Relaxed structures: I4/mcm Nb5Si3(101) on P3121 AlPO4(10-10)

2 cells of Nb5Si3(101) on 2 of AlPO4(10-10), with [010] along [1-210]; the film is strained by −2.5% and −3.1% in the plane and +2.9% along its normal. The learned potential PET-MAD placed the film on the substrate, for up to three pairs of terminations. DFT then relaxed up to 6 Å on each side of the interface, with the rest of the substrate held and the rest of the film rigid, and the same atoms of each slab alone.

The interface (30 Al, 60 Nb, 120 O, 30 P and 36 Si atoms), relaxed in r2SCAN+rVV10:
276
Lattice="9.7838 0 0 0 10.8831 0 0 0 51.2" pbc="T T F"
O 4.5 2.461 6.778
O 9.392 2.461 6.778
O 2.451 1.32 7.815
O 7.343 1.32 7.815
P 3.928 1.812 7.943
P 8.82 1.812 7.943
O 4.664 0.504 8.449
O 9.556 0.504 8.449
Al 1.43 0.247 8.618
Al 6.322 0.247 8.618
O 3.943 2.711 9.247
O 8.835 2.711 9.247
O 3.707 8.447 9.152
O 8.599 8.447 9.152
O 1.906 10.123 9.878
O 6.798 10.123 9.878
P 2.846 8.904 10.238
P 7.738 8.904 10.238
Al 3.436 2.731 10.842
Al 8.328 2.731 10.842
O 1.879 7.85 10.823
O 6.77 7.85 10.823
O 1.774 2.127 11.014
O 6.666 2.127 11.014
O 3.637 9.487 11.482
O 8.529 9.487 11.482
O 3.629 4.21 11.666
O 8.521 4.21 11.666
O 4.44 1.387 11.962
O 9.332 1.387 11.962
O 4.465 6.528 12.068
O 9.356 6.528 12.068
Al 1.153 7.257 12.245
Al 6.044 7.257 12.245
P 1.083 1.711 12.313
P 5.975 1.711 12.313
P 3.583 5.421 12.615
P 8.475 5.421 12.615
Al 3.459 10.724 12.62
Al 8.351 10.724 12.62
O 2.152 5.903 12.803
O 7.044 5.903 12.803
O 1.815 0.494 12.871
O 6.707 0.494 12.871
O 1.104 2.861 13.3
O 5.995 2.861 13.3
O 1.078 8.542 13.461
O 5.97 8.542 13.461
O 4.102 4.93 13.971
O 8.993 4.93 13.971
O 4.196 10.214 14.107
O 9.088 10.214 14.107
Al 0.189 3.628 14.589
Al 5.081 3.628 14.589
P 0.192 9.069 14.589
P 5.083 9.069 14.589
O 4.196 7.925 15.07
O 9.088 7.925 15.07
O 4.102 2.325 15.206
O 8.993 2.325 15.206
O 1.083 9.581 15.714
O 5.975 9.581 15.714
O 1.154 4.297 15.864
O 6.046 4.297 15.864
O 2.153 1.303 16.331
O 7.045 1.303 16.331
O 1.988 6.586 16.345
O 6.88 6.586 16.345
P 3.573 1.814 16.541
P 8.465 1.814 16.541
Al 3.575 7.255 16.544
Al 8.466 7.255 16.544
Al 1.129 0 16.87
Al 6.021 0 16.87
P 1.127 5.442 16.873
P 6.019 5.442 16.873
O 4.434 0.669 17.069
O 9.326 0.669 17.069
O 4.599 5.953 17.083
O 9.491 5.953 17.083
O 3.6 2.959 17.55
O 8.492 2.959 17.55
O 3.529 8.558 17.7
O 8.421 8.558 17.7
O 1.656 4.93 18.208
O 6.548 4.93 18.208
O 1.75 10.214 18.344
O 6.642 10.214 18.344
Al 2.635 3.628 18.825
Al 7.526 3.628 18.825
P 2.638 9.069 18.825
P 7.529 9.069 18.825
O 1.75 7.925 19.307
O 6.642 7.925 19.307
O 1.656 2.325 19.443
O 6.548 2.325 19.443
O 3.529 9.581 19.95
O 8.421 9.581 19.95
O 3.6 4.297 20.1
O 8.492 4.297 20.1
O 4.599 1.303 20.568
O 9.491 1.303 20.568
O 4.434 6.586 20.582
O 9.326 6.586 20.582
P 1.127 1.814 20.778
P 6.019 1.814 20.778
Al 1.129 7.255 20.78
Al 6.021 7.255 20.78
Al 3.575 0 21.107
Al 8.466 0 21.107
P 3.573 5.442 21.109
P 8.465 5.442 21.109
O 1.988 0.669 21.305
O 6.88 0.669 21.305
O 2.153 5.953 21.319
O 7.045 5.953 21.319
O 1.154 2.959 21.787
O 6.046 2.959 21.787
O 1.083 8.558 21.937
O 5.975 8.558 21.937
O 4.102 4.93 22.444
O 8.993 4.93 22.444
O 4.196 10.214 22.58
O 9.088 10.214 22.58
Al 0.189 3.628 23.062
Al 5.081 3.628 23.062
P 0.192 9.069 23.062
P 5.083 9.069 23.062
O 4.196 7.925 23.543
O 9.088 7.925 23.543
O 4.102 2.325 23.679
O 8.993 2.325 23.679
O 6.06 4.442 24.248
O 1.09 9.586 24.18
O 5.971 9.595 24.19
O 1.11 4.452 24.29
O 6.714 6.823 24.749
O 7.051 1.361 24.777
O 1.816 6.805 24.808
O 2.168 1.231 24.894
P 3.578 1.788 25.026
P 8.485 1.808 25.021
Al 3.473 7.446 25.062
Al 8.351 7.481 25.056
P 1.095 5.564 25.32
P 5.998 5.575 25.253
Al 6.076 0.018 25.382
O 4.443 5.853 25.55
Al 1.141 10.769 25.5
O 4.488 0.703 25.566
O 9.364 0.695 25.553
O 9.333 5.877 25.678
O 3.591 3 25.964
O 8.538 3.007 25.983
O 8.565 8.743 26.15
O 3.689 8.524 26.353
O 6.676 5.126 26.533
O 1.792 5.068 26.576
Al 3.469 4.547 26.652
Al 8.311 4.529 26.696
O 6.875 10.462 26.8
O 1.769 9.961 26.871
P 7.901 9.475 27.419
P 2.796 9.033 27.583
O 7.023 8.362 28.012
O 4.245 4.598 28.112
O 2.078 7.721 28.053
O 8.672 4.467 28.332
O 8.899 10.093 28.293
O 3.549 9.678 28.676
O 5.393 6.646 28.942
O 0.731 5.745 29.267
P 4.756 5.331 29.374
P 9.088 5.331 29.529
Al 6.691 7.668 29.559
O 8.148 6.543 29.665
Al 1.999 6.96 29.664
O 5.705 4.397 30.056
O 3.397 5.777 30.053
O 8.845 4.478 30.791
Si 5.47 1.691 31.8
Nb 7.055 3.615 31.769
Si 6.922 8.997 31.757
Nb 2.333 9.09 31.757
Nb 2.938 1.205 31.959
Si 2.184 3.635 31.986
Nb 7.888 6.682 31.99
Si 0.671 7.218 31.964
Nb 7.777 0.635 32.206
Nb 3.047 6.128 32.252
Si 0.581 0.257 32.403
Si 5.533 5.721 32.559
Nb 4.933 10.302 32.839
Nb 0.115 4.88 32.851
Nb 9.182 9.009 33.333
Nb 4.372 3.509 33.388
Si 8.719 2.724 33.754
Si 3.824 8.21 33.839
Nb 1.477 2.253 34.13
Nb 6.395 7.728 34.11
Nb 7.137 4.683 34.211
Nb 2.175 10.13 34.177
Si 2.249 4.71 34.283
Si 7.098 10.189 34.281
Nb 6.372 1.772 34.426
Nb 1.501 7.208 34.469
Si 3.814 1.255 34.654
Si 8.736 6.74 34.671
Nb 9.253 0.52 35.076
Nb 4.378 5.971 35.096
Nb 0.078 4.601 35.74
Nb 4.945 10.037 35.754
Si 5.516 3.838 36.12
Si 0.602 9.278 36.114
Nb 2.983 3.333 36.408
Nb 7.862 8.792 36.402
Nb 2.247 0.357 36.551
Si 7.105 0.375 36.559
Si 2.225 5.802 36.571
Nb 7.154 5.807 36.554
Nb 7.857 2.843 36.724
Nb 2.953 8.283 36.73
Si 0.62 2.345 36.98
Si 5.512 7.786 36.98
Nb 4.973 1.596 37.392
Nb 0.081 7.037 37.392
Nb 9.264 0.23 38.052
Nb 4.372 5.672 38.052
Si 8.725 4.927 38.465
Si 3.833 10.368 38.465
Nb 1.483 4.431 38.691
Nb 6.375 9.873 38.691
Nb 2.201 1.463 38.882
Si 7.128 1.465 38.881
Si 2.237 6.907 38.881
Nb 7.093 6.905 38.882
Nb 6.372 3.938 39.071
Nb 1.48 9.379 39.071
Si 3.831 3.442 39.3
Si 8.723 8.884 39.3
Nb 9.276 2.691 39.682
Nb 4.384 8.133 39.682
Nb 4.97 1.301 40.342
Nb 0.078 6.742 40.342
Si 0.623 0.575 40.771
Si 5.515 6.016 40.771
Nb 7.867 0.064 40.973
Nb 2.975 5.506 40.973
Si 7.122 2.54 41.151
Nb 2.242 2.57 41.204
Si 2.23 7.981 41.151
Nb 7.134 8.012 41.204
Nb 7.854 4.982 41.366
Nb 2.962 10.423 41.366
Si 0.626 4.519 41.625
Si 5.518 9.96 41.625
Nb 5.009 3.756 42.027
Nb 0.118 9.197 42.027
Nb 9.263 2.378 42.642
Nb 4.371 7.82 42.642
Si 3.818 1.593 42.986
Si 8.71 7.035 42.986
Nb 6.389 1.135 43.184
Nb 1.497 6.577 43.184
Nb 1.482 0.609 43.54
Nb 6.374 6.051 43.54
Nb 2.152 3.67 43.629
Nb 7.043 9.111 43.629
Si 7.197 3.583 43.733
Si 2.305 9.025 43.733
Si 8.729 0.14 43.933
Si 3.837 5.582 43.933
Nb 9.384 4.816 44.133
Nb 4.492 10.258 44.133
Nb 4.861 3.319 44.645
Nb 9.753 8.761 44.645

The strained slab of I4/mcm Nb5Si3(101) alone (60 Nb and 36 Si atoms), relaxed in r2SCAN+rVV10:
96
Lattice="9.7838 0 0 0 10.8831 0 0 0 25.92" pbc="T T F"
Si 5.512 1.661 6.489
Si 0.62 7.103 6.489
Nb 7.172 3.585 6.618
Nb 2.28 9.027 6.618
Nb 2.959 1.196 6.668
Si 2.129 3.641 6.657
Nb 7.851 6.638 6.668
Si 7.021 9.082 6.657
Nb 7.834 0.681 6.983
Nb 2.942 6.123 6.983
Si 0.608 0.185 7.139
Si 5.5 5.626 7.139
Nb 9.768 4.806 7.541
Nb 4.876 10.247 7.541
Nb 4.346 3.484 8.06
Nb 9.238 8.925 8.06
Si 8.677 2.728 8.653
Si 3.785 8.169 8.653
Nb 1.444 2.199 8.82
Nb 6.335 7.64 8.82
Si 2.189 4.664 8.963
Nb 7.051 4.656 8.964
Nb 2.159 10.098 8.964
Si 7.081 10.106 8.963
Nb 6.341 1.707 9.159
Nb 1.449 7.149 9.159
Si 3.791 1.245 9.374
Si 8.683 6.687 9.374
Nb 9.229 0.455 9.799
Nb 4.337 5.896 9.799
Nb 0.028 4.571 10.475
Nb 4.919 10.013 10.475
Si 5.466 3.793 10.878
Si 0.574 9.235 10.878
Nb 2.931 3.303 11.111
Nb 7.822 8.744 11.111
Nb 2.222 0.328 11.282
Si 7.078 0.329 11.286
Si 2.186 5.77 11.286
Nb 7.114 5.769 11.282
Nb 7.817 2.804 11.457
Nb 2.925 8.245 11.457
Si 0.581 2.305 11.705
Si 5.473 7.746 11.705
Nb 4.934 1.556 12.117
Nb 0.042 6.997 12.117
Nb 9.225 0.191 12.777
Nb 4.333 5.632 12.777
Si 8.686 4.887 13.19
Si 3.794 10.329 13.19
Nb 1.444 4.391 13.416
Nb 6.336 9.833 13.416
Nb 2.162 1.423 13.607
Si 7.09 1.425 13.606
Si 2.198 6.867 13.606
Nb 7.053 6.865 13.607
Nb 6.333 3.898 13.796
Nb 1.442 9.339 13.796
Si 3.792 3.402 14.025
Si 8.684 8.844 14.025
Nb 9.237 2.651 14.408
Nb 4.345 8.093 14.408
Nb 4.931 1.261 15.067
Nb 0.039 6.702 15.067
Si 0.584 0.535 15.496
Si 5.476 5.976 15.496
Nb 7.829 0.024 15.698
Nb 2.936 5.466 15.698
Nb 2.203 2.53 15.929
Si 7.083 2.5 15.876
Si 2.191 7.941 15.876
Nb 7.095 7.972 15.929
Nb 7.815 4.942 16.091
Nb 2.923 10.383 16.091
Si 0.587 4.479 16.35
Si 5.479 9.921 16.35
Nb 4.971 3.716 16.752
Nb 0.079 9.158 16.752
Nb 9.224 2.339 17.367
Nb 4.332 7.78 17.367
Si 3.779 1.554 17.711
Si 8.671 6.995 17.711
Nb 6.35 1.095 17.91
Nb 1.458 6.537 17.91
Nb 1.443 0.569 18.266
Nb 6.335 6.011 18.266
Nb 2.113 3.63 18.355
Nb 7.005 9.072 18.355
Si 7.158 3.543 18.458
Si 2.266 8.985 18.458
Si 8.69 0.1 18.658
Si 3.798 5.542 18.658
Nb 9.345 4.777 18.858
Nb 4.453 10.218 18.858
Nb 4.822 3.279 19.37
Nb 9.714 8.721 19.37
